Relaxed structures: P6/mmm YGa2(0001) on P63mc CdSe(0001)B

4 cells of YGa2(0001) on 4 of CdSe(0001)B, with [2-1-10] along [11-20]; the film is strained by +4.0% and +4.0% in the plane and −5.4% along its normal. The learned potential PET-MAD placed the film on the substrate, for up to three pairs of terminations. DFT then relaxed up to 6 Å on each side of the interface, with the rest of the substrate held and the rest of the film rigid, and the same atoms of each slab alone.

The interface (28 Cd, 24 Ga, 28 Se and 12 Y atoms), relaxed in r2SCAN+rVV10:
92
Lattice="8.6569 0 0 4.3285 7.4971 0 0 0 50.4" pbc="T T F"
Se 6.383 1.331 7.142
Cd 6.482 1.27 9.545
Cd 2.161 1.371 11.037
Cd 4.221 4.948 11.044
Cd 8.777 4.93 11.034
Se 6.501 6.246 11.116
Se 4.492 2.409 11.167
Se 8.476 2.395 11.155
Se 10.818 6.468 11.151
Cd 4.355 2.484 13.847
Cd 8.631 2.483 13.843
Cd 6.494 6.247 13.829
Cd 10.822 6.278 13.84
Se 2.164 1.25 14.677
Se 6.493 1.25 14.677
Se 4.329 4.998 14.677
Se 8.657 4.998 14.677
Cd 2.164 1.25 17.33
Cd 6.493 1.25 17.33
Cd 4.329 4.998 17.33
Cd 8.657 4.998 17.33
Se 4.329 2.499 18.201
Se 8.657 2.499 18.201
Se 6.493 6.248 18.201
Se 10.821 6.248 18.201
Cd 4.329 2.499 20.854
Cd 8.657 2.499 20.854
Cd 6.493 6.248 20.854
Cd 10.821 6.248 20.854
Se 2.164 1.25 21.726
Se 6.493 1.25 21.726
Se 4.329 4.998 21.726
Se 8.657 4.998 21.726
Cd 2.164 1.25 24.378
Cd 6.493 1.25 24.378
Cd 4.329 4.998 24.378
Cd 8.657 4.998 24.378
Se 4.329 2.499 25.25
Se 8.657 2.499 25.25
Se 6.493 6.248 25.25
Se 10.821 6.248 25.25
Cd 8.56 2.549 27.932
Cd 4.413 2.55 27.934
Cd 6.485 6.143 27.933
Cd 10.817 6.248 27.876
Se 2.159 1.249 28.466
Se 8.683 5.016 28.842
Se 6.488 1.213 28.86
Se 4.293 5.016 28.859
Cd 2.179 1.27 31.011
Cd 6.557 0.488 31.505
Cd 9.298 5.381 31.49
Cd 3.699 5.453 31.502
Se 4.335 2.518 32.082
Se 8.708 2.527 32.089
Se 6.533 6.294 32.09
Y 6.512 3.771 33.689
Y 4.241 0.045 33.795
Y 0.115 0.078 33.821
Y 2.151 3.668 33.795
Ga 6.513 1.292 35.506
Ga 4.365 5.013 35.506
Ga 2.198 1.282 35.596
Ga 8.66 5.012 35.563
Ga 10.841 6.271 35.845
Ga 4.366 2.533 36.077
Ga 8.662 2.519 36.05
Ga 6.502 6.261 36.051
Y 6.494 3.761 37.788
Y 10.813 3.791 37.756
Y 8.68 7.488 37.756
Y 12.951 7.489 37.771
Ga 2.161 1.26 39.686
Ga 6.489 1.26 39.686
Ga 4.326 2.51 39.669
Ga 8.655 2.51 39.669
Ga 4.325 5.009 39.686
Ga 8.654 5.009 39.686
Ga 6.49 6.258 39.669
Ga 10.819 6.258 39.669
Y 4.325 0.009 41.648
Y 8.654 0.009 41.648
Y 6.489 3.758 41.648
Y 10.818 3.758 41.648
Ga 2.157 1.258 43.314
Ga 6.485 1.258 43.314
Ga 4.322 2.506 43.312
Ga 8.651 2.506 43.312
Ga 4.321 5.006 43.314
Ga 8.65 5.006 43.314
Ga 6.487 6.255 43.312
Ga 10.815 6.255 43.312

The slab of P63mc CdSe(0001)B alone (28 Cd and 28 Se atoms), relaxed in r2SCAN+rVV10:
56
Lattice="8.6569 0 0 4.3285 7.4971 0 0 0 38.4" pbc="T T F"
Se 6.383 1.331 6.537
Cd 6.482 1.27 8.94
Cd 2.161 1.371 10.432
Cd 4.221 4.948 10.44
Cd 8.777 4.93 10.429
Se 6.501 6.246 10.511
Se 10.818 6.468 10.546
Se 4.492 2.409 10.563
Se 8.476 2.395 10.551
Cd 4.355 2.484 13.243
Cd 8.631 2.483 13.238
Cd 6.494 6.247 13.224
Cd 10.822 6.278 13.236
Se 2.164 1.25 14.072
Se 6.493 1.25 14.072
Se 4.329 4.998 14.072
Se 8.657 4.998 14.072
Cd 2.164 1.25 16.725
Cd 6.493 1.25 16.725
Cd 4.329 4.998 16.725
Cd 8.657 4.998 16.725
Se 4.329 2.499 17.597
Se 8.657 2.499 17.597
Se 6.493 6.248 17.597
Se 10.821 6.248 17.597
Cd 4.329 2.499 20.249
Cd 8.657 2.499 20.249
Cd 6.493 6.248 20.249
Cd 10.821 6.248 20.249
Se 2.164 1.25 21.121
Se 6.493 1.25 21.121
Se 4.329 4.998 21.121
Se 8.657 4.998 21.121
Cd 2.164 1.25 23.774
Cd 6.493 1.25 23.774
Cd 4.329 4.998 23.774
Cd 8.657 4.998 23.774
Se 4.329 2.499 24.646
Se 8.657 2.499 24.646
Se 6.493 6.248 24.646
Se 10.821 6.248 24.646
Cd 4.325 2.492 27.294
Cd 8.652 2.49 27.294
Cd 6.489 6.241 27.294
Cd 10.817 6.24 27.294
Se 2.162 1.243 28.106
Se 6.491 1.238 28.192
Se 4.323 4.995 28.19
Se 8.659 4.993 28.188
Cd 2.161 1.24 30.758
Cd 6.488 1.774 30.787
Cd 4.788 4.726 30.784
Cd 8.196 4.722 30.781
Se 4.255 2.454 31.863
Se 8.719 2.451 31.865
Se 6.494 6.315 31.864

The strained slab of P6/mmm YGa2(0001) alone (24 Ga and 12 Y atoms), relaxed in r2SCAN+rVV10:
36
Lattice="8.6569 0 0 4.3285 7.4971 0 0 0 22.4" pbc="T T F"
Y 0.025 0.032 6.639
Y 4.327 0.035 6.639
Y 2.179 3.753 6.639
Y 6.503 3.769 6.639
Ga 2.178 1.273 8.321
Ga 6.507 1.272 8.296
Ga 4.34 2.522 8.287
Ga 8.666 2.522 8.288
Ga 4.341 5.024 8.295
Ga 8.673 5.024 8.296
Ga 6.503 6.268 8.286
Ga 10.83 6.269 8.264
Y 4.345 0.021 10.312
Y 8.666 0.021 10.312
Y 6.505 3.772 10.312
Y 10.834 3.777 10.312
Ga 2.177 1.273 12.172
Ga 6.506 1.273 12.172
Ga 4.342 2.523 12.155
Ga 8.671 2.523 12.155
Ga 4.342 5.022 12.172
Ga 8.67 5.022 12.172
Ga 6.507 6.271 12.155
Ga 10.835 6.271 12.155
Y 0.013 0.022 14.134
Y 4.342 0.022 14.134
Y 2.177 3.771 14.134
Y 6.506 3.771 14.134
Ga 2.174 1.271 15.8
Ga 6.502 1.271 15.8
Ga 4.339 2.519 15.797
Ga 8.667 2.519 15.797
Ga 4.338 5.019 15.8
Ga 8.666 5.019 15.8
Ga 6.503 6.268 15.797
Ga 10.832 6.268 15.797

The interface (28 Cd, 24 Ga, 28 Se and 12 Y atoms), relaxed in r2SCAN+rVV10:
92
Lattice="8.6569 0 0 4.3285 7.4971 0 0 0 48" pbc="T T F"
Se 6.492 0.997 7.397
Se 2.164 1.26 7.436
Cd 4.493 2.607 7.406
Cd 8.494 2.604 7.409
Se 4.094 5.141 7.406
Se 8.878 5.14 7.406
Cd 6.485 6.068 7.412
Cd 6.494 1.196 10.029
Cd 4.28 5.027 10.038
Cd 8.703 5.027 10.037
Cd 2.165 1.254 10.111
Se 4.347 2.511 10.942
Se 8.636 2.511 10.941
Se 6.49 6.231 10.942
Se 10.819 6.251 11.007
Cd 4.329 2.499 13.607
Cd 8.657 2.499 13.607
Cd 6.493 6.248 13.607
Cd 10.821 6.248 13.607
Se 2.164 1.25 14.479
Se 6.493 1.25 14.479
Se 4.329 4.998 14.479
Se 8.657 4.998 14.479
Cd 2.164 1.25 17.131
Cd 6.493 1.25 17.131
Cd 4.329 4.998 17.131
Cd 8.657 4.998 17.131
Se 4.329 2.499 18.003
Se 8.657 2.499 18.003
Se 6.493 6.248 18.003
Se 10.821 6.248 18.003
Cd 4.329 2.499 20.656
Cd 8.657 2.499 20.656
Cd 6.493 6.248 20.656
Cd 10.821 6.248 20.656
Se 2.164 1.25 21.528
Se 6.493 1.25 21.528
Se 4.329 4.998 21.528
Se 8.657 4.998 21.528
Cd 2.164 1.25 24.18
Cd 6.493 1.25 24.18
Cd 4.329 4.998 24.18
Cd 8.657 4.998 24.18
Se 10.811 6.246 25.007
Se 6.503 6.271 25.003
Se 4.318 2.48 25.079
Se 8.666 2.491 25.17
Cd 10.201 5.391 27.458
Cd 7.409 6.071 27.512
Cd 7.608 2.459 27.637
Cd 4.788 2.728 27.673
Se 4.263 5.325 28.063
Se 3.925 0.844 29.511
Cd 6.434 4.374 29.451
Se 8.349 0.835 29.73
Se 10.214 4.374 29.931
Y 3.869 5.742 30.919
Y 6.117 1.811 31.146
Y 1.821 1.912 31.168
Y 8.326 5.918 31.22
Ga 3.985 3.245 32.94
Ga 6.109 6.98 32.993
Ga 10.48 6.979 32.998
Ga 8.287 3.237 33.09
Ga 6.12 4.477 33.36
Ga 3.95 0.745 33.476
Ga 8.281 0.74 33.518
Ga 10.453 4.463 33.464
Y 1.793 1.978 35.19
Y 6.1 2 35.186
Y 3.963 5.708 35.173
Y 8.262 5.725 35.189
Ga 3.945 0.728 37.091
Ga 8.274 0.728 37.091
Ga 3.945 3.227 37.108
Ga 8.273 3.227 37.108
Ga 6.11 4.476 37.091
Ga 10.438 4.476 37.091
Ga 6.109 6.976 37.108
Ga 10.437 6.976 37.108
Y 1.78 1.976 39.07
Y 6.109 1.976 39.07
Y 3.945 5.725 39.07
Y 8.273 5.725 39.07
Ga 3.942 0.724 40.733
Ga 8.27 0.724 40.733
Ga 3.941 3.225 40.736
Ga 8.269 3.225 40.736
Ga 6.106 4.473 40.733
Ga 10.435 4.473 40.733
Ga 6.105 6.973 40.736
Ga 10.433 6.973 40.736

The slab of P63mc CdSe(0001)B alone (28 Cd and 28 Se atoms), relaxed in r2SCAN+rVV10:
56
Lattice="8.6569 0 0 4.3285 7.4971 0 0 0 35.84" pbc="T T F"
Se 6.492 0.997 6.815
Cd 4.493 2.607 6.824
Cd 8.494 2.604 6.827
Se 4.094 5.141 6.824
Se 8.878 5.14 6.824
Cd 6.485 6.068 6.83
Se 2.164 1.26 6.854
Cd 6.494 1.196 9.446
Cd 2.165 1.254 9.528
Cd 4.28 5.027 9.456
Cd 8.703 5.027 9.455
Se 4.347 2.511 10.359
Se 8.636 2.511 10.359
Se 6.49 6.231 10.36
Se 10.819 6.251 10.424
Cd 4.329 2.499 13.025
Cd 8.657 2.499 13.025
Cd 6.493 6.248 13.025
Cd 10.821 6.248 13.025
Se 2.164 1.25 13.896
Se 6.493 1.25 13.896
Se 4.329 4.998 13.896
Se 8.657 4.998 13.896
Cd 2.164 1.25 16.549
Cd 6.493 1.25 16.549
Cd 4.329 4.998 16.549
Cd 8.657 4.998 16.549
Se 4.329 2.499 17.421
Se 8.657 2.499 17.421
Se 6.493 6.248 17.421
Se 10.821 6.248 17.421
Cd 4.329 2.499 20.073
Cd 8.657 2.499 20.073
Cd 6.493 6.248 20.073
Cd 10.821 6.248 20.073
Se 2.164 1.25 20.945
Se 6.493 1.25 20.945
Se 4.329 4.998 20.945
Se 8.657 4.998 20.945
Cd 2.164 1.25 23.598
Cd 6.493 1.25 23.598
Cd 4.329 4.998 23.598
Cd 8.657 4.998 23.598
Se 4.332 2.496 24.414
Se 8.651 2.495 24.414
Se 10.82 6.252 24.416
Se 6.492 6.246 24.6
Cd 4.492 2.393 27.032
Cd 8.482 2.396 27.032
Cd 10.812 6.437 27.034
Cd 6.487 6.237 27.286
Se 2.162 1.33 28.012
Se 4.248 4.949 28.021
Se 8.731 4.949 28.018
Se 6.49 1.246 28.219
Cd 2.162 3.739 29.016

The interface (28 Cd, 24 Ga, 28 Se and 12 Y atoms), relaxed in r2SCAN+rVV10:
92
Lattice="8.6569 0 0 4.3285 7.4971 0 0 0 48" pbc="T T F"
Se 6.492 0.997 7.355
Se 2.164 1.26 7.394
Cd 4.493 2.607 7.364
Cd 8.494 2.604 7.367
Se 4.094 5.141 7.364
Se 8.878 5.14 7.364
Cd 6.485 6.068 7.37
Cd 6.494 1.196 9.986
Cd 4.28 5.027 9.996
Cd 8.703 5.027 9.995
Cd 2.165 1.254 10.069
Se 4.347 2.511 10.899
Se 8.636 2.511 10.899
Se 6.49 6.231 10.9
Se 10.819 6.251 10.964
Cd 4.329 2.499 13.565
Cd 8.657 2.499 13.565
Cd 6.493 6.248 13.565
Cd 10.821 6.248 13.565
Se 2.164 1.25 14.436
Se 6.493 1.25 14.436
Se 4.329 4.998 14.436
Se 8.657 4.998 14.436
Cd 2.164 1.25 17.089
Cd 6.493 1.25 17.089
Cd 4.329 4.998 17.089
Cd 8.657 4.998 17.089
Se 4.329 2.499 17.961
Se 8.657 2.499 17.961
Se 6.493 6.248 17.961
Se 10.821 6.248 17.961
Cd 4.329 2.499 20.613
Cd 8.657 2.499 20.613
Cd 6.493 6.248 20.613
Cd 10.821 6.248 20.613
Se 2.164 1.25 21.485
Se 6.493 1.25 21.485
Se 4.329 4.998 21.485
Se 8.657 4.998 21.485
Cd 2.164 1.25 24.138
Cd 6.493 1.25 24.138
Cd 4.329 4.998 24.138
Cd 8.657 4.998 24.138
Se 4.326 2.497 25.012
Se 8.657 2.497 25.009
Se 6.491 6.248 25.009
Se 10.818 6.246 24.998
Cd 4.29 2.473 27.648
Cd 8.702 2.466 27.644
Cd 10.826 6.247 27.636
Cd 6.489 6.297 27.643
Se 2.169 1.247 28.635
Se 6.495 1.242 28.587
Se 4.327 4.999 28.587
Se 8.655 4.994 28.586
Cd 6.484 3.74 30.026
Ga 2.165 1.247 31.218
Ga 6.498 1.189 31.351
Ga 4.281 5.029 31.35
Ga 8.702 5.021 31.353
Ga 4.305 2.483 31.712
Ga 8.676 2.48 31.723
Ga 10.815 6.241 31.742
Ga 6.488 6.269 31.724
Y 0.008 0.003 33.163
Y 4.307 0.005 33.157
Y 2.16 3.723 33.158
Y 6.484 3.74 33.166
Ga 10.804 6.234 35.045
Ga 4.311 2.486 35.066
Ga 8.647 2.482 35.07
Ga 6.476 6.243 35.068
Ga 2.16 1.244 35.182
Ga 6.488 1.236 35.176
Ga 4.317 4.996 35.177
Ga 8.653 4.993 35.177
Y 6.481 3.738 36.987
Y 10.809 3.738 36.987
Y 8.645 7.487 36.987
Y 12.973 7.487 36.987
Ga 2.149 1.24 38.968
Ga 6.477 1.24 38.968
Ga 4.314 2.489 38.959
Ga 8.642 2.489 38.959
Ga 4.313 4.989 38.968
Ga 8.641 4.989 38.968
Ga 6.478 6.238 38.959
Ga 10.806 6.238 38.959
Y 6.472 3.738 40.694
Y 10.801 3.738 40.694
Y 8.637 7.487 40.694
Y 12.965 7.487 40.694

The strained slab of P6/mmm YGa2(0001) alone (24 Ga and 12 Y atoms), relaxed in r2SCAN+rVV10:
36
Lattice="8.6569 0 0 4.3285 7.4971 0 0 0 22.4" pbc="T T F"
Ga 2.163 1.245 6.714
Ga 6.492 1.245 6.711
Ga 4.324 2.493 6.716
Ga 8.652 2.492 6.708
Ga 4.327 4.994 6.71
Ga 8.656 4.994 6.703
Ga 6.488 6.242 6.707
Ga 10.817 6.241 6.705
Y 6.493 3.745 8.283
Y 10.816 3.746 8.283
Y 4.325 7.491 8.283
Y 8.655 7.488 8.283
Ga 4.322 2.491 10.248
Ga 2.165 1.246 10.255
Ga 6.494 1.247 10.257
Ga 8.65 2.491 10.253
Ga 4.33 4.995 10.256
Ga 8.658 4.995 10.262
Ga 6.486 6.24 10.254
Ga 10.815 6.24 10.255
Y 2.162 3.743 12.108
Y 6.49 3.743 12.108
Y 4.326 7.492 12.108
Y 8.655 7.492 12.108
Ga 2.158 1.246 14.089
Ga 6.487 1.246 14.089
Ga 4.323 2.495 14.08
Ga 8.652 2.495 14.08
Ga 4.322 4.994 14.089
Ga 8.651 4.994 14.089
Ga 6.487 6.243 14.08
Ga 10.816 6.243 14.08
Y 6.482 3.743 15.815
Y 10.81 3.743 15.815
Y 8.646 7.492 15.815
Y 12.975 7.492 15.815
